Relaxed structures from a DFT study of one NO molecule in fluorosilicate glass (SiOF) with 7% F (modelled as Si36F8O68)

They can include metastable forms, forms that only their symmetry keeps from distorting, and reference structures, such as a clean host or a free molecule. Many lattices were held, and may come from another functional. Learned potentials proposed many of the starting structures, and made any amorphous part.

A cell of the film with one added NO (8 F, 1 N, 69 O and 36 Si atoms, net moment 1 μB), relaxed in r2SCAN+rVV10:
114
Lattice="11.7977 -0.0413 0.3888 -0.0411 11.6705 -0.2597 0.3926 -0.262 12.277" pbc="T T T"
Si 7.22 6.912 0.231
O 0.2 0.321 0.277
Si 2.58 4.045 0.334
O 3.955 4.941 0.359
Si 5.69 9.416 0.38
O 2.96 2.506 0.708
O 9.703 4.194 0.877
O 6.225 7.989 0.884
O 6.661 10.57 0.945
O 4.207 9.592 0.959
Si 6.49 0.492 1.122
Si 2.681 9.125 1.05
O 4.904 0.775 1.232
O 9.561 0.892 1.216
O 1.5 4.576 1.404
O 8.147 6.308 1.387
O 1.815 10.449 1.372
Si 0.374 11.142 1.366
Si 3.958 1.919 1.83
Si 8.67 4.889 1.91
O 11.001 9.992 1.933
O 7.339 3.961 2.028
F 10.562 7.466 1.965
O 2.473 8.02 2.203
O 7.287 1.155 2.373
O 4.892 3.118 2.375
Si 8.881 1.117 2.645
F 0.312 0.472 2.853
Si 10.718 8.732 2.902
Si 6.052 4.013 2.99
Si 1.226 4.584 3.007
O 3.121 1.381 3.111
F 5.548 5.512 3.071
O 9.435 2.403 3.397
O 9.358 4.996 3.373
O 1.159 6.109 3.497
Si 1.568 7.662 3.485
O 0.204 8.543 3.463
F 9.21 -0.096 3.604
O 2.421 3.825 3.795
O 11.65 3.785 3.763
O 9.402 8.895 3.804
Si 10.074 3.715 4.079
Si 2.794 2.355 4.373
O 6.402 3.516 4.487
O 5.561 7.874 4.703
O 2.385 8.021 4.82
O 7.592 10.31 5.13
O 6.347 0.999 5.234
O 1.567 1.792 5.215
O 4.104 2.458 5.319
Si 8.815 9.271 5.256
Si 5.703 2.462 5.488
O 9.772 3.652 5.656
N 5.261 7.28 5.658
F 5.114 10.545 5.778
Si 6.508 11.289 5.793
F 8.261 7.942 5.915
O 0.317 11.361 5.852
O 9.95 9.842 6.242
Si 2.025 8.272 6.367
Si 0.765 1.212 6.47
O 0.486 8.773 6.466
Si 11.386 10.065 6.948
F 6.001 2.913 6.973
O 3.009 9.399 6.957
Si 9.902 2.926 7.094
O 11.273 2.084 7.15
O 2.191 6.893 7.188
O 8.681 1.901 7.368
O 6.925 -0.034 7.572
O 1.688 1.255 7.781
O 9.872 4.065 8.226
Si 3.711 9.907 8.312
Si 7.919 0.917 8.408
Si 1.683 6.037 8.452
O 5.22 9.326 8.501
O 11.195 10.426 8.514
O 3.776 -0.156 8.604
O 2.556 4.68 8.552
O 11.927 5.656 8.645
Si 2.759 1.041 8.945
O 8.974 -0.012 9.187
O 3.605 2.377 9.204
Si 10.488 5.19 9.196
O 9.507 6.477 9.196
O 7.094 7.614 9.286
O 7.075 1.725 9.521
Si 9.946 10.567 9.528
O 9.248 9.117 9.638
O 2.825 9.356 9.57
Si 3.344 3.886 9.71
Si 5.751 8.4 9.724
O 1.906 6.873 9.824
Si 8.624 7.649 9.862
O 4.772 4.582 10.062
O 4.496 7.446 10.176
F 1.952 0.671 10.258
Si 2.951 7.96 10.39
O 10.702 4.527 10.665
O 10.472 11.115 10.947
O 6.1 9.296 11.036
Si 7.33 2.109 11.066
O 8.71 2.933 11.148
O 2.438 3.845 11.079
Si 5.513 4.506 11.509
O 8.587 7.375 11.453
O 11.139 2.032 11.628
O 6.123 3.01 11.635
Si 10.185 3.352 11.644
O 6.712 5.553 11.716
O 2.6 8.196 11.935
O 7.423 0.78 11.98
Si 11.013 0.542 12.273

A cell of the film with one added NO (8 F, 1 N, 69 O and 36 Si atoms, net moment 1 μB), relaxed in r2SCAN+rVV10:
114
Lattice="11.7977 -0.0413 0.3888 -0.0411 11.6705 -0.2597 0.3926 -0.262 12.277" pbc="T T T"
Si 7.22 6.902 0.238
O 0.199 0.32 0.274
Si 2.576 4.031 0.343
O 3.947 4.933 0.368
Si 5.691 9.407 0.392
O 2.962 2.495 0.724
O 9.708 4.191 0.89
O 6.229 7.98 0.891
Si 2.68 9.121 1.048
O 4.207 9.581 0.968
O 6.662 10.561 0.958
Si 6.492 0.483 1.14
O 9.565 0.911 1.218
O 4.908 0.769 1.255
O 1.491 4.56 1.409
O 8.144 6.298 1.397
O 1.819 10.449 1.366
Si 0.376 11.14 1.362
Si 3.961 1.915 1.849
Si 8.674 4.883 1.922
O 11.006 9.988 1.927
O 7.345 3.95 2.044
F 10.553 7.466 1.966
O 2.454 8.013 2.194
O 7.294 1.141 2.389
O 4.893 3.119 2.388
Si 8.889 1.118 2.652
F 0.318 0.47 2.85
Si 10.713 8.733 2.901
Si 6.052 4.019 2.997
Si 1.219 4.577 3.013
O 3.128 1.38 3.132
F 5.556 5.523 3.051
O 9.428 2.403 3.413
O 9.36 4.996 3.385
O 1.146 6.104 3.494
Si 1.557 7.656 3.481
O 0.194 8.54 3.467
F 9.24 -0.098 3.599
O 2.417 3.824 3.803
O 11.647 3.776 3.778
O 9.394 8.905 3.798
Si 10.07 3.713 4.094
Si 2.79 2.358 4.389
N 5.523 8.036 4.357
O 6.385 3.547 4.505
O 2.374 8.011 4.816
O 7.623 10.359 5.14
O 6.345 1.027 5.244
O 1.562 1.792 5.227
O 4.095 2.47 5.341
Si 8.813 9.28 5.252
O 5.304 7.489 5.363
Si 5.695 2.485 5.505
O 9.765 3.653 5.67
F 5.131 10.544 5.742
Si 6.513 11.312 5.792
F 8.228 7.961 5.898
O 0.323 11.351 5.859
O 9.964 9.815 6.243
Si 2.033 8.254 6.367
Si 0.758 1.205 6.478
O 0.503 8.77 6.493
O 3.049 9.36 6.945
F 5.995 2.936 6.989
Si 11.391 10.056 6.957
Si 9.894 2.92 7.105
O 11.259 2.068 7.152
O 2.199 6.869 7.181
O 8.668 1.9 7.381
O 6.895 -0.018 7.581
O 1.673 1.258 7.795
O 9.873 4.056 8.241
Si 3.722 9.896 8.304
Si 7.905 0.916 8.419
Si 1.689 6.022 8.452
O 5.235 9.335 8.513
O 11.189 10.428 8.518
O 3.768 -0.167 8.575
O 2.558 4.664 8.56
O 11.931 5.644 8.649
Si 2.756 1.027 8.944
O 8.955 -0.03 9.184
O 3.605 2.36 9.211
Si 10.491 5.186 9.203
O 9.514 6.475 9.195
O 7.1 7.611 9.294
O 7.072 1.724 9.54
Si 9.94 10.565 9.533
O 2.827 9.349 9.556
Si 3.344 3.868 9.719
Si 5.759 8.399 9.732
O 9.255 9.111 9.657
O 1.914 6.866 9.819
Si 8.629 7.642 9.87
O 4.77 4.567 10.073
O 4.501 7.444 10.173
F 1.965 0.64 10.261
Si 2.955 7.956 10.383
O 10.698 4.533 10.677
O 10.463 11.128 10.947
O 6.104 9.29 11.048
Si 7.331 2.104 11.085
O 2.437 3.826 11.087
O 8.711 2.928 11.165
Si 5.509 4.497 11.521
O 8.592 7.357 11.459
O 11.148 2.038 11.628
O 6.123 3.003 11.655
Si 10.187 3.354 11.654
O 6.707 5.546 11.725
O 2.604 8.198 11.927
O 7.424 0.774 11.997
Si 11.015 0.549 12.273

A cell of the film with one added NO (8 F, 1 N, 69 O and 36 Si atoms, net moment 1 μB), relaxed in r2SCAN+rVV10:
114
Lattice="11.7977 -0.0413 0.3888 -0.0411 11.6705 -0.2597 0.3926 -0.262 12.277" pbc="T T T"
Si 7.222 6.907 0.222
O 0.197 0.325 0.282
Si 2.582 4.04 0.329
O 3.955 4.939 0.355
Si 5.691 9.418 0.365
O 2.963 2.503 0.707
O 9.705 4.205 0.879
O 6.218 7.984 0.858
O 4.194 9.59 0.906
Si 2.672 9.123 1.03
O 6.656 10.565 0.955
Si 6.489 0.488 1.132
O 4.904 0.773 1.238
O 9.558 0.898 1.218
O 1.498 4.569 1.397
O 8.139 6.312 1.392
O 1.812 10.446 1.367
Si 0.371 11.141 1.368
Si 3.958 1.919 1.833
Si 8.67 4.894 1.912
O 10.996 9.992 1.936
O 7.341 3.96 2.029
F 10.557 7.466 1.973
O 2.473 8.016 2.184
O 7.287 1.15 2.382
O 4.892 3.119 2.377
Si 8.882 1.118 2.65
F 0.315 0.468 2.859
Si 10.719 8.733 2.908
Si 6.054 4.013 2.989
Si 1.225 4.583 3.001
O 3.12 1.383 3.113
F 5.551 5.515 3.061
O 9.432 2.406 3.4
O 9.357 5 3.375
O 1.156 6.109 3.482
Si 1.574 7.66 3.471
O 0.213 8.547 3.459
F 9.218 -0.094 3.607
O 5.184 8.669 3.585
O 2.42 3.828 3.791
O 11.649 3.785 3.76
O 9.408 8.892 3.818
Si 10.073 3.717 4.08
N 5.731 7.954 4.324
Si 2.794 2.36 4.374
O 6.401 3.522 4.488
O 2.393 8.008 4.809
O 7.609 10.321 5.142
O 6.352 1.005 5.242
O 1.569 1.801 5.221
O 4.105 2.46 5.319
Si 8.828 9.276 5.272
Si 5.704 2.467 5.491
O 9.774 3.655 5.657
F 5.129 10.541 5.774
Si 6.518 11.296 5.8
O 0.353 11.356 5.87
F 8.286 7.958 5.958
O 9.973 9.861 6.241
Si 2.032 8.256 6.355
Si 0.772 1.217 6.477
O 0.498 8.767 6.468
O 3.036 9.367 6.942
F 5.998 2.922 6.975
Si 11.405 10.065 6.955
O 11.265 2.07 7.144
Si 9.901 2.924 7.093
O 2.2 6.871 7.169
O 8.675 1.905 7.368
O 6.923 -0.031 7.582
O 1.685 1.285 7.794
O 9.878 4.061 8.227
Si 3.717 9.898 8.297
Si 7.925 0.917 8.412
Si 1.696 6.02 8.439
O 2.565 4.661 8.541
O 5.229 9.331 8.499
O 11.211 10.418 8.522
O 3.767 -0.164 8.573
O 11.937 5.645 8.642
Si 2.764 1.037 8.944
O 8.989 -0.014 9.176
O 3.622 2.364 9.214
Si 10.495 5.189 9.193
O 9.52 6.479 9.186
O 7.102 7.613 9.283
O 7.083 1.719 9.53
Si 9.955 10.566 9.529
O 9.255 9.117 9.642
O 2.827 9.351 9.553
Si 3.352 3.875 9.707
Si 5.765 8.41 9.722
O 1.931 6.86 9.806
Si 8.633 7.647 9.857
O 4.775 4.581 10.059
O 4.51 7.462 10.191
F 1.969 0.653 10.259
Si 2.956 7.959 10.38
O 10.701 4.53 10.665
O 10.472 11.121 10.948
O 6.132 9.314 11.023
Si 7.333 2.105 11.075
O 2.442 3.838 11.073
O 8.71 2.933 11.158
O 8.598 7.361 11.446
Si 5.515 4.501 11.507
O 11.141 2.037 11.633
O 6.12 3.003 11.636
Si 10.186 3.357 11.647
O 6.72 5.542 11.711
O 2.575 8.195 11.919
O 7.426 0.777 11.991
Si 11.012 0.547 12.276

A cell of the film with one added NO (8 F, 1 N, 69 O and 36 Si atoms, net moment 1 μB), relaxed in r2SCAN+rVV10:
114
Lattice="11.7977 -0.0413 0.3888 -0.0411 11.6705 -0.2597 0.3926 -0.262 12.277" pbc="T T T"
Si 7.219 6.908 0.226
O 0.195 0.324 0.278
Si 2.577 4.037 0.33
O 3.949 4.938 0.355
Si 5.691 9.415 0.372
O 2.961 2.501 0.711
O 9.72 4.206 0.875
O 6.224 7.986 0.877
O 4.195 9.585 0.916
O 6.658 10.567 0.946
Si 2.671 9.122 1.026
Si 6.49 0.489 1.126
O 4.904 0.772 1.231
O 9.558 0.906 1.213
O 1.493 4.565 1.398
O 8.142 6.305 1.387
O 1.815 10.449 1.362
Si 0.374 11.143 1.365
Si 3.962 1.918 1.832
Si 8.678 4.888 1.905
O 11.001 9.994 1.935
O 7.353 3.949 2.016
F 10.552 7.471 1.968
O 2.451 8.01 2.171
O 7.286 1.147 2.38
O 4.899 3.119 2.37
Si 8.881 1.119 2.646
F 0.321 0.472 2.854
Si 10.715 8.735 2.906
Si 6.063 4.016 2.974
Si 1.223 4.578 3.002
F 5.569 5.52 3.029
O 3.132 1.382 3.117
O 9.429 2.404 3.401
O 9.36 4.998 3.371
O 1.152 6.104 3.485
Si 1.565 7.656 3.466
O 0.203 8.541 3.463
F 9.223 -0.095 3.597
N 5.293 8.601 3.691
O 2.42 3.824 3.791
O 11.648 3.778 3.764
O 9.401 8.899 3.811
Si 10.071 3.716 4.08
Si 2.804 2.359 4.377
O 6.407 3.54 4.479
O 5.536 7.893 4.582
O 2.39 8.01 4.799
O 7.62 10.341 5.146
O 6.371 1.026 5.237
O 1.587 1.793 5.23
O 4.117 2.472 5.317
Si 8.824 9.28 5.267
Si 5.717 2.486 5.485
O 9.767 3.659 5.656
F 5.127 10.571 5.752
Si 6.522 11.314 5.791
F 8.261 7.959 5.93
O 0.34 11.359 5.864
O 9.974 9.839 6.244
Si 2.04 8.255 6.349
Si 0.772 1.216 6.478
O 0.51 8.774 6.475
O 3.058 9.358 6.927
F 6.012 2.946 6.967
Si 11.405 10.063 6.956
O 11.271 2.081 7.134
Si 9.902 2.926 7.09
O 2.204 6.868 7.161
O 8.681 1.902 7.368
O 6.911 -0.017 7.579
O 1.671 1.273 7.806
O 9.877 4.061 8.226
Si 3.726 9.898 8.287
Si 7.922 0.921 8.412
Si 1.694 6.022 8.433
O 2.56 4.662 8.542
O 5.238 9.336 8.499
O 11.206 10.421 8.521
O 3.769 -0.164 8.559
O 11.935 5.649 8.631
Si 2.765 1.032 8.944
O 8.977 -0.021 9.175
O 3.618 2.364 9.205
Si 10.497 5.189 9.19
O 9.519 6.478 9.19
O 7.102 7.609 9.279
O 7.088 1.73 9.529
O 2.828 9.352 9.537
Si 9.95 10.565 9.527
O 9.255 9.114 9.642
Si 3.347 3.874 9.706
Si 5.765 8.405 9.719
O 1.923 6.867 9.799
Si 8.631 7.645 9.858
O 4.771 4.579 10.059
O 4.505 7.458 10.174
F 1.989 0.643 10.268
Si 2.954 7.962 10.369
O 10.712 4.53 10.66
O 10.467 11.121 10.946
O 6.127 9.298 11.029
Si 7.336 2.113 11.075
O 2.438 3.831 11.073
O 8.713 2.942 11.16
O 8.591 7.364 11.448
Si 5.509 4.504 11.507
O 11.144 2.035 11.624
O 6.122 3.009 11.636
Si 10.194 3.358 11.643
O 6.708 5.551 11.713
O 2.58 8.204 11.908
O 7.428 0.783 11.988
Si 11.011 0.547 12.272

A cell of the film with one added NO (8 F, 1 N, 69 O and 36 Si atoms, net moment 1 μB), relaxed in r2SCAN+rVV10:
114
Lattice="11.7977 -0.0413 0.3888 -0.0411 11.6705 -0.2597 0.3926 -0.262 12.277" pbc="T T T"
Si 7.168 6.892 0.217
O 0.155 0.307 0.266
Si 2.533 4.029 0.325
O 3.908 4.925 0.341
Si 5.641 9.4 0.364
O 2.914 2.492 0.701
O 9.638 4.171 0.866
O 6.171 7.97 0.866
O 4.159 9.582 0.942
O 6.611 10.552 0.935
Si 2.636 9.11 1.041
Si 6.444 0.476 1.118
O 4.862 0.77 1.235
O 9.515 0.876 1.202
O 1.457 4.562 1.399
O 8.089 6.289 1.379
O 1.77 10.433 1.362
Si 0.327 11.124 1.354
Si 3.911 1.912 1.83
Si 8.61 4.869 1.901
O 10.959 9.969 1.916
O 7.279 3.943 2.025
F 10.53 7.44 1.959
O 2.439 8.007 2.198
O 7.247 1.133 2.368
O 4.83 3.122 2.377
Si 8.841 1.099 2.635
F 0.263 0.453 2.842
Si 10.683 8.711 2.891
Si 6.002 3.996 3.001
Si 1.178 4.572 3.002
O 3.074 1.367 3.107
F 5.521 5.5 3.117
F 9.139 11.557 3.331
O 9.392 2.386 3.385
O 9.3 4.98 3.363
O 1.12 6.097 3.492
Si 1.535 7.649 3.479
O 0.17 8.532 3.452
O 2.361 3.806 3.796
O 11.596 3.782 3.754
O 9.365 8.871 3.789
Si 10.021 3.701 4.07
Si 2.735 2.336 4.371
O 6.36 3.463 4.484
O 2.352 8.006 4.816
O 7.549 10.299 5.094
O 6.257 0.953 5.227
O 1.507 1.76 5.202
Si 8.748 9.235 5.232
O 4.04 2.443 5.323
Si 5.64 2.426 5.486
O 9.715 3.637 5.646
F 8.146 7.907 5.849
F 5.079 10.466 5.772
Si 6.452 11.246 5.78
O 0.21 11.346 5.823
O 4.73 5.552 6.214
O 9.871 9.774 6.252
Si 1.968 8.261 6.357
O 0.43 8.76 6.438
Si 0.694 1.185 6.453
Si 11.312 10.038 6.932
F 5.947 2.865 6.974
O 2.953 9.381 6.956
O 11.221 2.079 7.145
Si 9.844 2.912 7.085
N 5.288 6.065 7.098
O 2.124 6.884 7.182
O 8.626 1.882 7.356
O 6.883 -0.069 7.555
O 1.622 1.2 7.762
O 9.81 4.052 8.216
Si 3.659 9.888 8.309
Si 7.867 0.892 8.393
Si 1.627 6.024 8.447
O 2.511 4.673 8.541
O 5.167 9.308 8.494
O 11.143 10.399 8.5
O 3.726 -0.175 8.598
O 11.873 5.632 8.641
Si 2.695 1.014 8.929
O 8.929 -0.028 9.174
O 3.53 2.359 9.179
Si 10.431 5.173 9.188
O 9.459 6.466 9.184
O 7.047 7.599 9.28
O 7.017 1.693 9.508
Si 9.898 10.551 9.518
O 9.198 9.104 9.638
O 2.776 9.338 9.568
Si 3.286 3.865 9.699
Si 5.7 8.379 9.713
O 1.853 6.857 9.82
Si 8.575 7.635 9.856
O 4.721 4.553 10.042
F 1.893 0.65 10.246
O 4.446 7.425 10.173
Si 2.902 7.94 10.386
O 10.643 4.512 10.658
O 10.431 11.103 10.932
O 6.051 9.281 11.022
Si 7.278 2.083 11.05
O 8.66 2.905 11.125
O 2.386 3.826 11.071
O 8.541 7.354 11.445
Si 5.465 4.485 11.49
O 11.093 2.019 11.618
O 6.074 2.989 11.619
Si 10.129 3.332 11.632
O 6.664 5.533 11.696
O 2.549 8.174 11.932
O 7.374 0.76 11.973
Si 10.97 0.528 12.261

A cell of the film with one added NO (8 F, 1 N, 69 O and 36 Si atoms, net moment 1 μB), relaxed in r2SCAN+rVV10:
114
Lattice="11.7977 -0.0413 0.3888 -0.0411 11.6705 -0.2597 0.3926 -0.262 12.277" pbc="T T T"
O 0.24 0.28 0.226
Si 7.2 6.924 0.234
Si 2.582 3.978 0.3
O 3.938 4.901 0.342
Si 5.743 9.474 0.389
O 2.988 2.447 0.666
O 9.668 4.188 0.875
O 6.215 8.018 0.877
O 6.78 10.593 0.909
O 4.295 9.721 1.031
Si 6.598 0.517 1.091
O 5.01 0.793 1.143
Si 2.775 9.247 1.16
O 9.63 0.826 1.26
O 1.468 4.493 1.341
O 8.132 6.321 1.388
Si 0.417 11.185 1.368
O 1.888 10.561 1.461
Si 4.018 1.878 1.77
Si 8.651 4.9 1.912
O 7.32 3.978 2.041
F 10.617 7.469 1.957
O 11.103 9.987 1.985
O 4.893 3.106 2.344
O 2.614 8.157 2.332
O 7.352 1.173 2.369
Si 8.942 1.12 2.672
F 0.277 0.588 2.782
Si 1.268 4.551 2.949
Si 10.801 8.71 2.923
O 3.208 1.269 3.033
Si 6.03 4.003 2.998
F 5.512 5.494 3.112
O 9.493 2.433 3.373
O 9.344 5.021 3.37
O 1.381 6.079 3.415
Si 1.677 7.651 3.538
O 0.267 8.457 3.494
F 9.246 -0.06 3.679
O 2.424 3.685 3.684
O 11.657 3.879 3.784
O 9.478 8.893 3.808
Si 10.081 3.755 4.08
Si 2.806 2.223 4.285
O 6.37 3.47 4.484
O 2.411 7.956 4.938
O 1.558 1.607 5.053
O 7.59 10.251 5.09
O 6.344 0.934 5.183
Si 8.8 9.199 5.236
O 4.08 2.354 5.274
Si 5.679 2.385 5.456
O 9.754 3.667 5.65
F 8.204 7.843 5.789
F 5.136 10.492 5.804
Si 6.527 11.241 5.766
O 0.209 11.293 5.779
O 0.759 4.797 6.021
N 1.838 4.358 6.123
O 9.873 9.725 6.316
Si 0.758 1.123 6.35
Si 2.014 8.325 6.451
O 0.452 8.742 6.478
F 5.967 2.812 6.95
O 11.317 2.059 7.042
O 2.936 9.531 6.998
Si 11.328 10.017 6.952
Si 9.966 2.935 7.076
O 8.74 1.931 7.41
O 2.247 7.056 7.415
O 6.985 -0.036 7.524
O 1.735 1.147 7.621
O 10.046 4.071 8.209
Si 7.948 0.916 8.394
Si 3.68 9.951 8.367
O 5.179 9.338 8.522
O 11.194 10.429 8.511
O 2.492 4.785 8.629
Si 1.669 6.173 8.626
O 3.792 -0.116 8.704
O 11.904 5.875 8.791
Si 2.73 1.079 8.865
O 3.548 2.444 9.054
O 8.97 -0.03 9.195
Si 10.504 5.221 9.233
O 9.41 6.412 9.209
O 7.066 7.645 9.298
O 7.076 1.71 9.499
Si 9.945 10.55 9.53
O 9.269 9.086 9.625
O 2.81 9.384 9.63
Si 3.324 3.907 9.686
Si 5.737 8.44 9.752
Si 8.598 7.641 9.864
O 4.76 4.581 10.049
O 1.907 6.917 10.041
F 1.844 0.812 10.153
O 4.5 7.489 10.256
Si 2.971 8.028 10.511
O 10.746 4.533 10.687
Si 7.361 2.131 11.028
O 6.104 9.358 11.045
O 10.467 11.091 10.952
O 8.718 2.999 11.068
O 2.437 3.775 11.053
Si 5.505 4.499 11.497
O 8.568 7.387 11.458
O 11.106 2.015 11.645
O 6.14 3.009 11.604
Si 10.183 3.357 11.64
O 6.684 5.564 11.729
O 7.55 0.829 11.965
O 2.674 8.309 12.058
Si 11.03 0.513 12.272

A cell of the film with one added NO (8 F, 1 N, 69 O and 36 Si atoms, net moment 1 μB), relaxed in r2SCAN+rVV10:
114
Lattice="11.9523 0.2526 0.0195 0.2552 12.1574 0.1109 0.0205 0.1107 12.0461" pbc="T T T"
Si 3.597 1.252 0.132
O 8.889 10.153 0.172
F 4.387 6.905 0.376
O 1.06 8.777 0.635
O 7.928 6.287 0.941
Si 7.452 10.065 0.919
O 9.394 1.034 0.99
O 10.548 8.267 1.104
O 3.865 10.449 1.064
O 3.434 0.8 1.688
O 7.416 8.696 1.762
Si 11.913 8.805 1.816
O 7.239 11.276 1.968
Si 7.601 7.175 2.25
Si 3.408 11.431 2.282
Si 9.797 1.078 2.547
O 11.52 10.228 2.487
O 11.349 0.682 2.73
O 1.862 11.212 2.665
N 0.577 3.489 2.787
O 6.207 6.71 2.934
O 0.6 7.573 2.901
O 9.543 2.547 3.165
Si 0.353 11.188 3.202
F 3.45 4.395 3.302
O 8.775 7.069 3.354
Si 7.692 11.528 3.496
O 9.16 12.182 3.506
O 4.256 11.088 3.605
O 0.715 3.162 3.898
F 6.399 0.372 4.026
O 4.436 8.491 3.965
Si 5.469 7.271 4.26
O 7.714 10.161 4.349
O 11.066 6.251 4.373
Si 0.233 7.15 4.414
O 9.009 4.712 4.489
Si 9.1 3.121 4.604
Si 9.465 6.242 4.551
Si 4.248 9.925 4.714
Si 4.036 4.574 4.757
O 0.237 10.96 4.798
O 4.68 6.04 4.923
O 7.627 2.602 5.012
O 5.122 3.416 4.996
O 1.514 6.578 5.204
O 11.577 8.67 5.224
O 6.603 7.899 5.251
Si 6.917 9.46 5.58
O 2.889 9.917 5.57
O 10.134 2.643 5.743
O 5.479 10.19 5.734
O 2.854 4.435 5.844
Si 6.445 3.243 5.885
Si 11.698 10.126 5.908
O 9.117 6.899 5.982
F 6.898 4.69 6.38
Si 1.85 5.556 6.41
O 10.249 10.52 6.502
O 0.053 1.007 6.883
O 7.766 9.64 6.919
O 0.534 4.874 7.021
O 0.817 9.818 7.108
Si 2.395 10.198 7.081
Si 10.624 2.071 7.163
O 6.17 2.366 7.196
O 2.539 11.775 7.436
F 2.559 6.387 7.555
Si 9.23 6.961 7.583
Si 9.221 9.877 7.577
F 2.248 2.16 7.719
Si 1.37 0.848 7.806
O 9.511 1.124 7.844
O 9.76 8.422 8.043
O 10.214 5.832 8.144
O 3.267 9.32 8.111
O 10.937 3.304 8.169
Si 11.452 4.825 8.237
F 7.792 6.742 8.2
Si 6.573 2.285 8.748
O 9.052 10.884 8.818
Si 8.723 0.309 9.008
O 7.172 0.803 9.039
O 7.757 3.351 9.142
O 0.859 0.663 9.312
O 5.278 2.678 9.641
F 0.221 4.775 9.605
Si 3.29 8.95 9.683
O 4.038 7.537 9.924
O 1.738 8.932 10.156
O 9.39 0.547 10.453
O 4.068 10.108 10.499
Si 8.118 3.873 10.646
O 8.537 5.42 10.623
O 4.697 5.083 10.702
Si 0.86 0.59 10.918
O 6.477 7.067 10.89
O 11.151 9.609 10.917
Si 5.229 3.582 10.999
Si 4.913 6.665 10.958
O 9.002 7.932 11.063
O 9.354 3.055 11.256
Si 0.777 9.601 11.258
O 4.567 0.265 11.432
Si 7.98 6.72 11.39
O 1.078 11.181 11.43
O 2.161 1.333 11.489
O 11.529 1.604 11.533
O 6.765 3.677 11.545
Si 9.922 1.581 11.568
Si 9.909 9.047 11.806
Si 4.768 10.812 11.759
O 6.266 10.225 11.899
O 4.272 2.83 12.057

A cell of the film with one added NO (8 F, 1 N, 69 O and 36 Si atoms, net moment 1 μB), relaxed in r2SCAN+rVV10:
114
Lattice="11.9523 0.2526 0.0195 0.2552 12.1574 0.1109 0.0205 0.1107 12.0461" pbc="T T T"
Si 3.6 1.255 0.144
O 8.891 10.145 0.182
F 4.398 6.915 0.382
O 1.071 8.785 0.642
O 7.928 6.279 0.95
Si 7.453 10.06 0.928
O 9.404 1.011 0.998
O 10.562 8.27 1.118
O 3.866 10.452 1.071
O 3.443 0.801 1.7
O 7.411 8.687 1.765
Si 11.925 8.817 1.825
O 7.245 11.268 1.982
Si 7.595 7.168 2.257
Si 3.415 11.433 2.292
O 0.543 3.451 2.418
O 11.528 10.242 2.49
Si 9.799 1.07 2.557
O 11.357 0.696 2.749
O 1.869 11.222 2.681
O 6.2 6.702 2.939
O 0.619 7.592 2.913
O 9.514 2.537 3.16
Si 0.358 11.197 3.214
F 3.48 4.386 3.271
O 8.767 7.061 3.363
Si 7.705 11.512 3.509
O 9.175 12.16 3.516
N 0.457 3.56 3.574
O 4.265 11.085 3.612
F 6.419 0.357 4.048
O 4.436 8.486 3.973
Si 5.464 7.261 4.267
O 11.072 6.268 4.356
Si 0.237 7.167 4.423
O 7.722 10.141 4.355
O 9.033 4.706 4.501
Si 9.103 3.113 4.606
Si 9.472 6.24 4.554
Si 4.03 4.563 4.738
Si 4.253 9.921 4.722
O 0.24 10.964 4.809
O 4.668 6.032 4.923
O 7.623 2.612 5.018
O 5.116 3.409 5.002
O 1.511 6.597 5.223
O 11.568 8.68 5.23
O 6.599 7.885 5.26
Si 6.921 9.445 5.587
O 2.893 9.919 5.576
O 10.126 2.609 5.743
O 5.486 10.181 5.741
O 2.829 4.419 5.804
Si 6.441 3.249 5.891
Si 11.697 10.133 5.92
O 9.133 6.896 5.988
F 6.888 4.7 6.38
Si 1.847 5.542 6.4
O 10.25 10.525 6.519
O 0.046 0.986 6.894
O 7.77 9.625 6.925
O 0.526 4.863 7.007
O 0.821 9.818 7.116
Si 2.399 10.198 7.087
Si 10.617 2.053 7.166
O 6.172 2.374 7.205
O 2.544 11.774 7.445
F 2.574 6.34 7.558
Si 9.24 6.958 7.591
Si 9.221 9.872 7.588
F 2.238 2.164 7.696
Si 1.371 0.847 7.808
O 9.505 1.113 7.856
O 9.767 8.419 8.052
O 3.271 9.317 8.116
O 10.93 3.295 8.162
Si 11.454 4.812 8.232
O 10.222 5.829 8.156
F 7.801 6.738 8.204
Si 6.572 2.286 8.757
O 9.04 10.876 8.83
Si 8.714 0.301 9.019
O 7.164 0.801 9.047
O 7.76 3.345 9.155
O 0.877 0.678 9.32
F 0.237 4.751 9.595
O 5.277 2.682 9.65
Si 3.296 8.95 9.689
O 4.046 7.539 9.93
O 1.742 8.93 10.161
O 9.383 0.539 10.462
O 4.07 10.11 10.505
O 8.544 5.413 10.634
Si 8.121 3.867 10.659
O 4.701 5.086 10.714
Si 0.866 0.593 10.924
O 6.487 7.066 10.894
O 11.156 9.608 10.927
Si 5.23 3.585 11.01
Si 4.922 6.668 10.965
O 9.015 7.923 11.078
O 9.351 3.045 11.274
Si 0.783 9.603 11.262
O 4.566 0.267 11.439
Si 7.987 6.713 11.4
O 1.085 11.183 11.427
O 2.159 1.337 11.512
O 11.528 1.6 11.535
Si 9.921 1.57 11.577
O 6.766 3.677 11.556
Si 9.917 9.043 11.818
Si 4.769 10.814 11.766
O 6.267 10.229 11.908
O 4.274 2.833 12.068
